Relaxed structures from a DFT study of these cases:
- bis(ethylbenzene)molybdenum adsorbed on a full inhibitor layer of acetylacetone (enol) (bound by Hacac → C5H7O2* + ½ H2; 3.4 per nm²) on bare TiN(100)
- the reaction [C5H7O2]* + Mo(PhEt)2 → [C5H7O2]Mo(PhEt)* + PhEt (Mo(PhEt)2 = bis(ethylbenzene)molybdenum) at a full inhibitor layer of acetylacetone (enol) (bound by Hacac → C5H7O2* + ½ H2; 3.4 per nm²) on bare TiN(100)
- the reaction Mo(PhEt)2 → Mo(PhEt)* + PhEt* (Mo(PhEt)2 = bis(ethylbenzene)molybdenum) at a full inhibitor layer of acetylacetone (enol) (bound by Hacac → C5H7O2* + ½ H2; 3.4 per nm²) on bare TiN(100)
- bis(ethylbenzene)molybdenum adsorbed on a full inhibitor layer of acetylacetone (enol) (bound by Hacac → C5H7O2* + ½ H2; 3.4 per nm²), less one molecule per cell, on bare TiN(100)
- the reaction Mo(PhEt)2 → C16H19Mo* + H* (by C-H scission, on the surface's metal atoms; Mo(PhEt)2 = bis(ethylbenzene)molybdenum) at a full inhibitor layer of acetylacetone (enol) (bound by Hacac → C5H7O2* + ½ H2; 3.4 per nm²), less one molecule per cell, on bare TiN(100)
- the reaction [C5H7O2]* + Mo(PhEt)2 → [C5H7O2]Mo(PhEt)* + PhEt (Mo(PhEt)2 = bis(ethylbenzene)molybdenum) at a full inhibitor layer of acetylacetone (enol) (bound by Hacac → C5H7O2* + ½ H2; 3.4 per nm²), less one molecule per cell, on bare TiN(100)
- the reaction Mo(PhEt)2 → Mo(PhEt)* + PhEt* (Mo(PhEt)2 = bis(ethylbenzene)molybdenum) at a full inhibitor layer of acetylacetone (enol) (bound by Hacac → C5H7O2* + ½ H2; 3.4 per nm²), less one molecule per cell, on bare TiN(100)

They can include metastable forms and reference structures, such as a clean host or a free molecule. Learned potentials proposed many of the starting structures, and made any amorphous part.

A slab (C46H62MoN80O12Ti80), relaxed in r2SCAN+rVV10 with the first 80 atoms held:
281
Lattice="13.3585 0 0 0 13.3585 0 0 0 32.5" pbc="T T F"
N 0 0 6
N 6.679 0 6
Ti 4.676 0.668 6
Ti 11.355 0.668 6
N 2.672 1.336 6
N 9.351 1.336 6
Ti 0.668 2.004 6
Ti 7.347 2.004 6
N 5.343 2.672 6
N 12.023 2.672 6
Ti 3.34 3.34 6
Ti 10.019 3.34 6
N 1.336 4.008 6
N 8.015 4.008 6
Ti 6.011 4.676 6
Ti 12.691 4.676 6
N 4.008 5.343 6
N 10.687 5.343 6
Ti 2.004 6.011 6
Ti 8.683 6.011 6
N 0 6.679 6
N 6.679 6.679 6
Ti 4.676 7.347 6
Ti 11.355 7.347 6
N 2.672 8.015 6
N 9.351 8.015 6
Ti 0.668 8.683 6
Ti 7.347 8.683 6
N 5.343 9.351 6
N 12.023 9.351 6
Ti 3.34 10.019 6
Ti 10.019 10.019 6
N 1.336 10.687 6
N 8.015 10.687 6
Ti 6.011 11.355 6
Ti 12.691 11.355 6
N 4.008 12.023 6
N 10.687 12.023 6
Ti 2.004 12.691 6
Ti 8.683 12.691 6
Ti 0 0 8.112
Ti 6.679 0 8.112
N 4.676 0.668 8.112
N 11.355 0.668 8.112
Ti 2.672 1.336 8.112
Ti 9.351 1.336 8.112
N 0.668 2.004 8.112
N 7.347 2.004 8.112
Ti 5.343 2.672 8.112
Ti 12.023 2.672 8.112
N 3.34 3.34 8.112
N 10.019 3.34 8.112
Ti 1.336 4.008 8.112
Ti 8.015 4.008 8.112
N 6.011 4.676 8.112
N 12.691 4.676 8.112
Ti 4.008 5.343 8.112
Ti 10.687 5.343 8.112
N 2.004 6.011 8.112
N 8.683 6.011 8.112
Ti 0 6.679 8.112
Ti 6.679 6.679 8.112
N 4.676 7.347 8.112
N 11.355 7.347 8.112
Ti 2.672 8.015 8.112
Ti 9.351 8.015 8.112
N 0.668 8.683 8.112
N 7.347 8.683 8.112
Ti 5.343 9.351 8.112
Ti 12.023 9.351 8.112
N 3.34 10.019 8.112
N 10.019 10.019 8.112
Ti 1.336 10.687 8.112
Ti 8.015 10.687 8.112
N 6.011 11.355 8.112
N 12.691 11.355 8.112
Ti 4.008 12.023 8.112
Ti 10.687 12.023 8.112
N 2.004 12.691 8.112
N 8.683 12.691 8.112
N 6.679 0.002 10.242
N 13.357 0.001 10.239
Ti 4.641 0.657 10.221
Ti 11.318 0.659 10.223
Ti 0.699 2.005 10.226
Ti 7.381 2.004 10.231
N 5.344 2.671 10.237
N 12.022 2.672 10.233
Ti 3.31 3.336 10.231
Ti 9.988 3.334 10.234
Ti 6.046 4.686 10.216
Ti 12.724 4.686 10.215
N 4.009 5.341 10.241
N 10.688 5.34 10.241
Ti 1.983 6.022 10.226
Ti 8.662 6.021 10.225
Ti 4.671 7.352 10.231
Ti 11.352 7.352 10.232
Ti 0.696 8.669 10.224
Ti 7.376 8.669 10.223
N 5.344 9.351 10.242
N 12.024 9.351 10.241
Ti 3.314 10.036 10.226
Ti 9.993 10.036 10.224
Ti 6.017 11.35 10.233
Ti 12.696 11.348 10.232
Ti 2.027 12.681 10.227
Ti 8.706 12.684 10.23
N 2.673 1.333 10.266
N 9.351 1.333 10.272
N 1.336 4.012 10.257
N 8.015 4.01 10.261
N 6.672 6.686 10.256
N 13.352 6.686 10.257
N 2.679 8.016 10.262
N 9.358 8.015 10.261
N 1.331 10.686 10.263
N 8.01 10.688 10.263
N 4.015 12.017 10.261
N 10.694 12.018 10.26
Ti 5.337 2.672 12.208
Ti 12.02 2.674 12.207
Ti 4.008 5.352 12.221
Ti 10.684 5.351 12.221
Ti 5.345 9.35 12.221
Ti 12.024 9.349 12.221
Ti 0 13.347 12.214
Ti 6.68 13.35 12.219
N 4.699 0.674 12.326
N 11.38 0.673 12.325
N 0.655 1.998 12.329
N 7.332 1.998 12.346
N 5.986 4.672 12.304
N 12.665 4.674 12.3
N 2.02 6.007 12.304
N 8.698 6.008 12.303
N 4.673 7.345 12.326
N 11.351 7.345 12.327
N 0.657 8.686 12.292
N 7.337 8.688 12.291
N 3.354 10.01 12.301
N 10.033 10.01 12.298
N 6.015 11.354 12.327
N 12.695 11.353 12.325
N 1.989 12.692 12.304
N 8.67 12.695 12.31
Ti 2.668 1.33 12.418
Ti 9.356 1.331 12.436
N 3.356 3.352 12.365
N 10.036 3.352 12.365
Ti 1.346 4.003 12.384
Ti 8.021 4.002 12.394
Ti 0.008 6.672 12.395
Ti 6.69 6.675 12.39
Ti 2.679 8.017 12.425
Ti 9.359 8.02 12.424
Ti 1.338 10.679 12.43
Ti 8.017 10.681 12.429
Ti 4.004 12.026 12.41
Ti 10.684 12.025 12.41
O 2.768 1.229 14.402
O 9.487 1.252 14.432
O 1.048 4.191 14.366
O 7.737 4.186 14.381
O 6.59 6.784 14.383
O 13.256 6.798 14.397
O 2.612 8.024 14.377
O 9.293 8.038 14.375
O 1.343 10.639 14.381
O 8.02 10.646 14.379
O 4.045 12.005 14.378
O 10.729 11.994 14.37
H 12.182 2.238 14.607
H 5.584 2.2 14.893
H 0.477 1.845 15.085
C 0.039 3.946 15.104
H 7.286 1.877 15.219
C 6.776 3.959 15.182
C 13 2.512 15.294
C 6.069 6.337 15.449
C 6.452 2.523 15.485
C 12.739 6.324 15.454
C 10.014 1.248 15.591
C 3.313 1.273 15.55
H 3.273 3.405 15.629
C 2.267 8.07 15.598
C 8.948 8.084 15.596
C 1.422 10.444 15.633
C 8.098 10.455 15.631
C 4.241 12.299 15.593
C 10.94 12.272 15.587
C 12.66 4.95 15.746
H 9.938 3.375 15.789
C 6.019 4.973 15.789
H 9.87 6.185 15.942
H 4.827 8.019 15.863
H 12.148 10.543 15.94
H 3.211 6.185 15.967
H 11.513 8 15.954
H 5.452 10.58 15.976
H 0.385 12.273 16.046
H 7.068 12.289 16.037
C 4.002 0.21 16.148
C 10.707 0.173 16.163
C 1.776 9.223 16.23
C 8.455 9.236 16.229
H 12.589 2.331 16.284
C 3.146 2.561 16.31
H 1.506 6.214 16.348
C 9.823 2.492 16.421
H 8.179 6.25 16.391
C 2.424 6.804 16.397
C 9.11 6.821 16.397
C 12.232 7.334 16.438
C 5.537 7.376 16.388
H 6.161 2.379 16.528
C 11.385 11.131 16.454
C 4.685 11.171 16.479
C 1.134 11.63 16.512
C 7.811 11.643 16.507
H 12.003 4.649 16.554
H 5.395 4.693 16.63
H 3.833 10.503 16.638
H 10.531 10.465 16.61
H 2.041 12.23 16.625
H 8.72 12.239 16.619
H 2.131 2.632 16.713
H 6.373 8.015 16.685
H 13.076 7.959 16.738
H 8.803 2.521 16.817
H 3.847 2.636 17.141
H 11.021 0.298 17.193
H 4.317 0.355 17.176
H 10.512 2.527 17.265
H 5.071 6.95 17.273
H 11.784 6.875 17.318
H 1.679 9.174 17.309
H 8.358 9.185 17.308
H 2.638 7.008 17.447
H 9.367 7.03 17.436
H 5.049 11.516 17.445
H 11.754 11.464 17.423
H 0.801 11.33 17.506
H 7.476 11.349 17.501
H 0.712 0.967 17.713
H 0.278 3.428 18.004
H 10.727 4.747 18.461
C 0.166 1.328 18.578
H 3.054 4.22 18.617
C 13.274 2.717 18.74
H 3.756 1.806 19.233
H 4.964 5.739 19.218
H 12.996 5.246 19.446
H 13.282 12.713 19.448
H 5.376 4.051 19.536
C 10.847 4.999 19.517
C 13.074 0.413 19.559
H 10.628 6.062 19.637
C 3.25 4.47 19.663
C 4.717 4.87 19.831
C 12.573 3.205 19.876
H 2.6 5.315 19.91
C 12.258 4.669 20.01
H 10.1 4.433 20.076
C 3.253 1.98 20.178
C 2.887 3.304 20.54
Mo 1.019 1.989 20.575
C 12.388 0.887 20.705
H 3.229 13.237 20.725
C 12.137 2.275 20.856
H 4.939 5.115 20.872
C 2.954 0.883 21.026
H 12.356 4.963 21.059
H 12.06 0.19 21.467
H 11.617 2.636 21.738
C 2.217 3.504 21.776
H 1.919 4.507 22.06
C 2.289 1.099 22.257
C 1.917 2.412 22.63
H 2.047 0.261 22.899
H 1.396 2.583 23.564

A slab (C46H62MoN80O12Ti80), relaxed in r2SCAN+rVV10 with the first 80 atoms held:
281
Lattice="13.3585 0 0 0 13.3585 0 0 0 32.5" pbc="T T F"
N 0 0 6
N 6.679 0 6
Ti 4.676 0.668 6
Ti 11.355 0.668 6
N 2.672 1.336 6
N 9.351 1.336 6
Ti 0.668 2.004 6
Ti 7.347 2.004 6
N 5.343 2.672 6
N 12.023 2.672 6
Ti 3.34 3.34 6
Ti 10.019 3.34 6
N 1.336 4.008 6
N 8.015 4.008 6
Ti 6.011 4.676 6
Ti 12.691 4.676 6
N 4.008 5.343 6
N 10.687 5.343 6
Ti 2.004 6.011 6
Ti 8.683 6.011 6
N 0 6.679 6
N 6.679 6.679 6
Ti 4.676 7.347 6
Ti 11.355 7.347 6
N 2.672 8.015 6
N 9.351 8.015 6
Ti 0.668 8.683 6
Ti 7.347 8.683 6
N 5.343 9.351 6
N 12.023 9.351 6
Ti 3.34 10.019 6
Ti 10.019 10.019 6
N 1.336 10.687 6
N 8.015 10.687 6
Ti 6.011 11.355 6
Ti 12.691 11.355 6
N 4.008 12.023 6
N 10.687 12.023 6
Ti 2.004 12.691 6
Ti 8.683 12.691 6
Ti 0 0 8.112
Ti 6.679 0 8.112
N 4.676 0.668 8.112
N 11.355 0.668 8.112
Ti 2.672 1.336 8.112
Ti 9.351 1.336 8.112
N 0.668 2.004 8.112
N 7.347 2.004 8.112
Ti 5.343 2.672 8.112
Ti 12.023 2.672 8.112
N 3.34 3.34 8.112
N 10.019 3.34 8.112
Ti 1.336 4.008 8.112
Ti 8.015 4.008 8.112
N 6.011 4.676 8.112
N 12.691 4.676 8.112
Ti 4.008 5.343 8.112
Ti 10.687 5.343 8.112
N 2.004 6.011 8.112
N 8.683 6.011 8.112
Ti 0 6.679 8.112
Ti 6.679 6.679 8.112
N 4.676 7.347 8.112
N 11.355 7.347 8.112
Ti 2.672 8.015 8.112
Ti 9.351 8.015 8.112
N 0.668 8.683 8.112
N 7.347 8.683 8.112
Ti 5.343 9.351 8.112
Ti 12.023 9.351 8.112
N 3.34 10.019 8.112
N 10.019 10.019 8.112
Ti 1.336 10.687 8.112
Ti 8.015 10.687 8.112
N 6.011 11.355 8.112
N 12.691 11.355 8.112
Ti 4.008 12.023 8.112
Ti 10.687 12.023 8.112
N 2.004 12.691 8.112
N 8.683 12.691 8.112
N 6.679 0.002 10.242
N 13.357 0.001 10.239
Ti 4.641 0.657 10.221
Ti 11.319 0.659 10.223
Ti 0.699 2.005 10.226
Ti 7.381 2.004 10.231
N 5.344 2.671 10.237
N 12.022 2.672 10.233
Ti 3.31 3.336 10.229
Ti 9.989 3.334 10.234
Ti 6.046 4.686 10.216
Ti 12.723 4.686 10.215
N 4.009 5.341 10.24
N 10.688 5.34 10.241
Ti 1.982 6.023 10.224
Ti 8.662 6.021 10.226
Ti 4.672 7.353 10.231
Ti 11.351 7.352 10.232
Ti 0.696 8.669 10.224
Ti 7.375 8.669 10.224
N 5.344 9.351 10.242
N 12.023 9.35 10.242
Ti 3.314 10.036 10.226
Ti 9.993 10.036 10.225
Ti 6.017 11.35 10.233
Ti 12.696 11.348 10.232
Ti 2.027 12.681 10.227
Ti 8.706 12.684 10.23
N 2.673 1.333 10.265
N 9.352 1.333 10.272
N 1.336 4.012 10.256
N 8.015 4.01 10.261
N 6.672 6.685 10.258
N 13.351 6.686 10.257
N 2.679 8.016 10.262
N 9.358 8.015 10.262
N 1.331 10.686 10.263
N 8.01 10.687 10.263
N 4.015 12.017 10.261
N 10.694 12.017 10.261
Ti 5.337 2.673 12.207
Ti 12.02 2.674 12.208
Ti 4.006 5.352 12.218
Ti 10.684 5.351 12.221
Ti 5.345 9.35 12.222
Ti 12.024 9.349 12.222
Ti 0 13.347 12.214
Ti 6.68 13.351 12.219
N 4.699 0.675 12.326
N 11.38 0.672 12.325
N 0.655 1.998 12.328
N 7.332 1.997 12.345
N 5.985 4.671 12.306
N 12.665 4.674 12.301
N 2.02 6.008 12.303
N 8.698 6.007 12.305
N 4.673 7.345 12.327
N 11.351 7.345 12.327
N 0.657 8.686 12.293
N 7.336 8.687 12.293
N 3.354 10.011 12.302
N 10.033 10.01 12.298
N 6.014 11.354 12.327
N 12.695 11.353 12.325
N 1.989 12.693 12.304
N 8.67 12.695 12.31
Ti 2.668 1.331 12.417
Ti 9.357 1.331 12.436
N 3.356 3.352 12.362
N 10.036 3.352 12.365
Ti 1.346 4.002 12.382
Ti 8.021 4.001 12.395
Ti 0.008 6.672 12.395
Ti 6.688 6.673 12.395
Ti 2.679 8.018 12.424
Ti 9.358 8.02 12.425
Ti 1.338 10.68 12.43
Ti 8.016 10.681 12.428
Ti 4.005 12.027 12.412
Ti 10.685 12.025 12.41
O 2.77 1.234 14.4
O 9.492 1.251 14.433
O 1.054 4.191 14.365
O 7.745 4.177 14.381
O 6.591 6.765 14.387
O 13.26 6.796 14.397
O 2.614 8.024 14.376
O 9.293 8.041 14.376
O 1.344 10.64 14.381
O 8.019 10.649 14.378
O 4.044 12.01 14.379
O 10.73 11.992 14.371
H 12.182 2.242 14.612
H 5.615 2.189 14.896
H 0.481 1.844 15.074
C 0.047 3.946 15.104
H 7.311 1.867 15.24
C 6.8 3.949 15.2
C 13.007 2.511 15.292
C 3.32 1.282 15.546
C 6.475 2.512 15.501
C 6.087 6.323 15.464
C 12.746 6.323 15.456
C 10.023 1.248 15.59
H 3.381 3.413 15.61
C 2.271 8.071 15.597
C 8.951 8.091 15.598
C 1.422 10.443 15.633
C 8.096 10.46 15.63
C 4.238 12.304 15.594
C 10.943 12.27 15.587
C 12.67 4.95 15.749
H 9.955 3.376 15.784
C 6.058 4.965 15.822
H 9.867 6.188 15.94
H 4.837 8.003 15.866
H 12.149 10.54 15.944
H 3.203 6.177 15.953
H 11.52 7.998 15.956
H 5.448 10.585 15.98
H 0.386 12.274 16.048
H 7.062 12.293 16.033
C 4 0.217 16.149
C 10.715 0.172 16.162
C 1.778 9.224 16.229
C 8.454 9.243 16.229
H 12.605 2.327 16.286
C 3.177 2.582 16.29
C 9.838 2.494 16.418
H 1.507 6.226 16.378
H 8.187 6.269 16.427
C 2.433 6.806 16.398
C 9.122 6.833 16.405
C 12.239 7.333 16.44
C 5.549 7.366 16.396
H 6.172 2.367 16.539
C 11.385 11.128 16.456
C 4.679 11.176 16.481
C 1.132 11.628 16.514
C 7.807 11.65 16.504
H 2.147 2.711 16.634
H 12.015 4.648 16.558
H 3.828 10.507 16.638
H 10.53 10.464 16.61
H 2.04 12.226 16.633
H 8.716 12.247 16.614
H 5.446 4.688 16.674
H 6.38 8.011 16.692
H 13.084 7.96 16.738
H 8.821 2.528 16.818
H 11.031 0.298 17.191
H 4.315 0.363 17.176
H 3.838 2.632 17.154
H 10.531 2.528 17.259
H 5.083 6.941 17.281
H 11.793 6.875 17.32
H 1.682 9.174 17.308
H 8.359 9.194 17.308
H 2.675 7.015 17.442
H 9.402 7.049 17.437
H 5.041 11.52 17.448
H 11.752 11.462 17.425
H 0.795 11.324 17.505
H 7.474 11.356 17.499
H 0.86 1.032 17.708
H 0.332 3.475 17.986
H 10.716 4.712 18.409
C 0.29 1.375 18.565
H 3.203 4.292 18.622
C 13.344 2.754 18.72
H 3.863 1.93 19.311
H 4.949 5.957 19.331
H 12.956 5.274 19.415
H 0.106 12.754 19.436
C 13.217 0.445 19.542
C 10.818 4.952 19.47
H 10.558 6.004 19.603
C 3.286 4.592 19.671
C 12.607 3.218 19.842
H 5.439 4.317 19.765
H 2.562 5.398 19.822
H 10.084 4.352 20.013
C 12.235 4.669 19.973
C 4.7 5.099 19.957
C 3.333 2.113 20.239
Mo 1.085 2.07 20.574
C 2.922 3.434 20.559
C 12.496 0.896 20.674
H 3.34 0.023 20.834
C 12.19 2.274 20.818
H 12.314 4.966 21.023
H 4.801 5.401 21.002
C 3.037 1.029 21.105
H 12.179 0.189 21.432
H 11.641 2.617 21.688
C 2.209 3.647 21.768
H 1.873 4.648 22.015
C 2.333 1.258 22.311
C 1.915 2.569 22.641
H 2.091 0.43 22.966
H 1.354 2.747 23.551

A slab (C46H62MoN80O12Ti80), relaxed in r2SCAN+rVV10 with the first 80 atoms held:
281
Lattice="13.3585 0 0 0 13.3585 0 0 0 32.5" pbc="T T F"
N 0 0 6
N 6.679 0 6
Ti 4.676 0.668 6
Ti 11.355 0.668 6
N 2.672 1.336 6
N 9.351 1.336 6
Ti 0.668 2.004 6
Ti 7.347 2.004 6
N 5.343 2.672 6
N 12.023 2.672 6
Ti 3.34 3.34 6
Ti 10.019 3.34 6
N 1.336 4.008 6
N 8.015 4.008 6
Ti 6.011 4.676 6
Ti 12.691 4.676 6
N 4.008 5.343 6
N 10.687 5.343 6
Ti 2.004 6.011 6
Ti 8.683 6.011 6
N 0 6.679 6
N 6.679 6.679 6
Ti 4.676 7.347 6
Ti 11.355 7.347 6
N 2.672 8.015 6
N 9.351 8.015 6
Ti 0.668 8.683 6
Ti 7.347 8.683 6
N 5.343 9.351 6
N 12.023 9.351 6
Ti 3.34 10.019 6
Ti 10.019 10.019 6
N 1.336 10.687 6
N 8.015 10.687 6
Ti 6.011 11.355 6
Ti 12.691 11.355 6
N 4.008 12.023 6
N 10.687 12.023 6
Ti 2.004 12.691 6
Ti 8.683 12.691 6
Ti 0 0 8.112
Ti 6.679 0 8.112
N 4.676 0.668 8.112
N 11.355 0.668 8.112
Ti 2.672 1.336 8.112
Ti 9.351 1.336 8.112
N 0.668 2.004 8.112
N 7.347 2.004 8.112
Ti 5.343 2.672 8.112
Ti 12.023 2.672 8.112
N 3.34 3.34 8.112
N 10.019 3.34 8.112
Ti 1.336 4.008 8.112
Ti 8.015 4.008 8.112
N 6.011 4.676 8.112
N 12.691 4.676 8.112
Ti 4.008 5.343 8.112
Ti 10.687 5.343 8.112
N 2.004 6.011 8.112
N 8.683 6.011 8.112
Ti 0 6.679 8.112
Ti 6.679 6.679 8.112
N 4.676 7.347 8.112
N 11.355 7.347 8.112
Ti 2.672 8.015 8.112
Ti 9.351 8.015 8.112
N 0.668 8.683 8.112
N 7.347 8.683 8.112
Ti 5.343 9.351 8.112
Ti 12.023 9.351 8.112
N 3.34 10.019 8.112
N 10.019 10.019 8.112
Ti 1.336 10.687 8.112
Ti 8.015 10.687 8.112
N 6.011 11.355 8.112
N 12.691 11.355 8.112
Ti 4.008 12.023 8.112
Ti 10.687 12.023 8.112
N 2.004 12.691 8.112
N 8.683 12.691 8.112
N 6.678 0.002 10.242
Ti 4.639 0.655 10.221
Ti 11.326 0.658 10.235
Ti 0.69 1.996 10.241
Ti 7.379 2.003 10.226
N 5.341 2.671 10.233
N 12.02 2.669 10.225
Ti 3.304 3.333 10.232
Ti 9.993 3.331 10.23
Ti 6.043 4.686 10.211
Ti 12.718 4.681 10.216
N 4.007 5.338 10.234
N 10.686 5.344 10.234
Ti 1.976 6.016 10.215
Ti 8.659 6.025 10.219
Ti 4.683 7.351 10.216
Ti 11.354 7.358 10.226
N 2.681 8.014 10.244
Ti 0.697 8.682 10.22
Ti 7.377 8.675 10.226
N 5.345 9.353 10.24
N 12.024 9.355 10.245
Ti 3.312 10.042 10.227
Ti 9.995 10.04 10.231
Ti 6.019 11.351 10.237
Ti 2.019 12.675 10.248
Ti 8.706 12.682 10.232
N 2.669 1.33 10.269
N 9.352 1.332 10.27
N 1.331 4.006 10.259
N 8.015 4.012 10.251
N 6.675 6.687 10.256
N 13.351 6.689 10.253
N 9.358 8.019 10.259
N 1.333 10.687 10.286
N 8.011 10.689 10.271
Ti 12.707 11.351 10.251
N 4.014 12.018 10.264
N 10.697 12.018 10.267
N 0 13.356 10.251
Ti 5.343 2.676 12.202
Ti 12.003 2.666 12.219
Ti 4 5.338 12.209
Ti 10.686 5.367 12.208
Ti 5.349 9.355 12.219
Ti 12.024 9.355 12.228
Ti 0.01 13.332 12.248
Ti 6.678 13.349 12.218
N 4.7 0.678 12.318
N 11.372 0.673 12.328
N 0.656 1.995 12.333
N 7.33 2.003 12.333
N 10.026 3.362 12.343
N 5.983 4.673 12.303
N 12.655 4.691 12.282
N 2.009 5.99 12.288
N 8.696 6.012 12.292
N 4.688 7.34 12.288
N 11.354 7.349 12.321
N 0.675 8.689 12.286
N 7.336 8.689 12.3
N 3.357 10.005 12.316
N 10.032 10.011 12.309
N 6.014 11.355 12.335
N 1.989 12.681 12.334
N 8.665 12.697 12.316
Ti 9.345 1.334 12.437
Ti 2.678 1.356 12.417
N 3.348 3.358 12.368
Ti 1.313 4.014 12.381
Ti 8.026 4.008 12.373
Ti 0.015 6.693 12.387
Ti 6.677 6.673 12.398
Ti 2.702 7.998 12.363
Ti 9.355 8.021 12.414
N 12.707 11.341 12.365
Ti 3.996 12.031 12.414
Ti 10.678 12.034 12.422
Ti 1.355 10.63 12.512
Ti 8.017 10.681 12.45
H 12.784 2.198 14.324
O 2.779 7.803 14.273
O 2.843 1.311 14.396
O 9.425 1.32 14.432
H 11.256 3.186 14.417
O 0.827 4.234 14.401
O 7.771 4.216 14.35
O 6.552 6.782 14.405
O 13.325 6.983 14.382
O 9.3 8.013 14.355
O 7.993 10.651 14.437
O 10.656 12.049 14.364
O 4 12.06 14.37
O 1.444 10.415 14.563
H 5.619 2.228 14.754
H 0.907 13.318 14.765
C 12.228 2.955 14.876
H 12.568 0.489 14.998
C 13.061 4.189 14.994
H 7.307 1.868 15.074
C 6.826 3.951 15.159
C 6.482 2.507 15.374
C 12.735 6.596 15.442
C 0.091 0.086 15.488
C 3.439 1.369 15.516
H 3.763 3.466 15.464
C 6.106 6.314 15.497
C 2.447 7.67 15.485
H 1.839 5.655 15.626
C 8.949 8.017 15.574
C 10.683 12.234 15.615
C 4.215 12.344 15.585
C 9.727 1.196 15.664
C 12.518 5.251 15.737
C 8.049 10.374 15.675
H 11.975 2.522 15.842
C 6.111 4.948 15.835
H 3.556 5.884 15.827
H 11.464 8.258 15.789
C 1.651 10.034 15.764
H 13.179 12.456 15.827
H 10.002 6.198 15.917
H 12.05 10.639 15.919
H 5.499 10.693 15.948
H 9.334 3.28 16.006
H 4.892 8.005 15.983
C 4.049 0.268 16.137
C 2.585 6.309 16.085
C 10.294 0.061 16.248
H 0.83 1.961 16.208
C 3.433 2.716 16.186
H 8.289 6.098 16.242
C 2.014 8.76 16.23
C 8.416 9.134 16.224
H 7.219 12.299 16.176
C 9.163 6.745 16.343
C 12.21 7.675 16.334
H 6.177 2.303 16.4
C 11.196 11.085 16.431
C 4.663 11.196 16.436
H 2.421 3.002 16.478
H 11.769 5.006 16.483
C 5.581 7.318 16.479
H 10.431 10.307 16.489
H 3.865 10.454 16.487
C 0.607 0.977 16.62
C 9.431 2.36 16.581
H 13.034 8.349 16.571
H 1.826 12.006 16.596
H 5.524 4.65 16.695
C 7.734 11.471 16.662
H 6.424 7.921 16.822
H 1.568 0.577 16.949
C 1.454 11.027 16.881
H 4.409 0.409 17.15
H 8.491 2.19 17.112
H 4.077 2.754 17.064
H 0.394 11.116 17.114
H 8.658 11.86 17.087
H 2.455 6.312 17.168
H 10.454 0.11 17.318
H 10.208 2.461 17.34
H 5.096 6.855 17.336
H 11.773 7.288 17.252
H 1.963 8.621 17.303
H 8.313 9.053 17.3
H 9.329 6.929 17.405
H 11.466 11.383 17.444
H 4.938 11.497 17.445
H 7.135 11.09 17.489
H 12.976 3.32 17.65
H 1.965 10.7 17.785
C 13.116 1.164 17.855
C 12.695 2.463 18.251
H 13.187 12.445 18.471
C 12.819 0.074 18.716
H 3.278 1.667 18.773
H 2.979 12.578 18.908
C 11.934 2.662 19.437
H 2.474 3.904 19.554
C 2.739 1.752 19.708
H 11.61 3.66 19.712
C 12.035 0.258 19.887
Mo 0.497 1.613 20.001
C 3.025 12.614 20.001
H 4.839 11.417 20.122
H 5.126 13.162 20.064
C 11.58 1.549 20.238
C 2.284 3.02 20.153
H 2.382 11.811 20.372
C 2.488 0.579 20.468
C 4.466 12.386 20.46
H 11.798 12.767 20.518
H 11.001 1.693 21.143
C 1.555 3.122 21.359
H 4.538 12.416 21.549
C 1.745 0.693 21.669
H 1.175 4.084 21.684
C 1.266 1.956 22.11
H 1.52 13.158 22.243
H 0.69 2.028 23.026
